Relaxed structures: P42/mnm SnO2(110) on Cmc21 Ag2GeS3(100)

2 cells of SnO2(110) on 1 of Ag2GeS3(100), with [001] along [001]; the film is strained by +4.1% and +0.3% in the plane and −0.1% along its normal. The learned potential PET-MAD placed the film on the substrate, for up to three pairs of terminations. DFT then relaxed up to 6 Å on each side of the interface, with the rest of the substrate held and the rest of the film rigid, and the same atoms of each slab alone.

The strained slab of P42/mnm SnO2(110) alone (48 O and 24 Sn atoms), relaxed in r2SCAN+rVV10:
72
Lattice="6.4303 0 0 0 6.995 0 0 0 33.6" pbc="T T F"
O 2.36 6.962 7.096
O 5.575 6.962 7.096
O 0.752 2.18 8.267
O 3.967 2.179 8.267
O 0.752 4.749 8.267
O 3.967 4.749 8.267
Sn 0.752 6.962 8.258
Sn 3.967 6.962 8.258
Sn 2.36 3.464 8.496
Sn 5.575 3.464 8.496
O 2.36 6.963 9.691
O 5.575 6.963 9.69
O 2.36 3.465 10.493
O 5.575 3.465 10.493
Sn 2.36 6.963 11.73
Sn 5.575 6.963 11.73
O 0.753 1.337 11.776
O 3.968 1.337 11.776
Sn 0.753 3.466 11.807
Sn 3.968 3.466 11.807
O 0.753 5.594 11.775
O 3.968 5.594 11.775
O 2.361 3.468 13.058
O 5.576 3.468 13.058
O 2.36 6.963 13.825
O 5.576 6.963 13.825
O 0.751 2.12 15.12
O 3.966 2.12 15.12
Sn 2.36 3.467 15.12
Sn 5.575 3.467 15.12
O 0.752 4.813 15.122
O 3.967 4.813 15.122
Sn 0.753 6.964 15.12
Sn 3.968 6.964 15.12
O 2.361 6.965 16.415
O 5.576 6.965 16.415
O 2.36 3.466 17.183
O 5.576 3.466 17.183
O 0.752 1.316 18.48
O 3.967 1.316 18.48
Sn 0.753 3.467 18.478
Sn 3.968 3.467 18.478
O 0.751 5.618 18.478
O 3.966 5.618 18.478
Sn 2.36 6.964 18.478
Sn 5.575 6.964 18.478
O 2.361 3.468 19.773
O 5.576 3.468 19.773
O 2.36 6.963 20.541
O 5.576 6.963 20.541
O 0.753 2.099 21.821
O 3.968 2.099 21.821
O 0.753 4.829 21.826
O 3.968 4.829 21.826
Sn 0.753 6.961 21.793
Sn 3.968 6.961 21.793
Sn 2.361 3.464 21.867
Sn 5.576 3.464 21.867
O 2.36 6.961 23.104
O 5.575 6.961 23.104
O 2.361 3.465 23.915
O 5.577 3.465 23.915
Sn 2.358 6.959 25.108
Sn 5.574 6.959 25.108
O 0.751 1.247 25.347
O 3.966 1.247 25.347
Sn 0.752 3.462 25.342
Sn 3.967 3.462 25.342
O 0.752 5.676 25.346
O 3.967 5.676 25.346
O 2.358 3.468 26.506
O 5.574 3.468 26.506
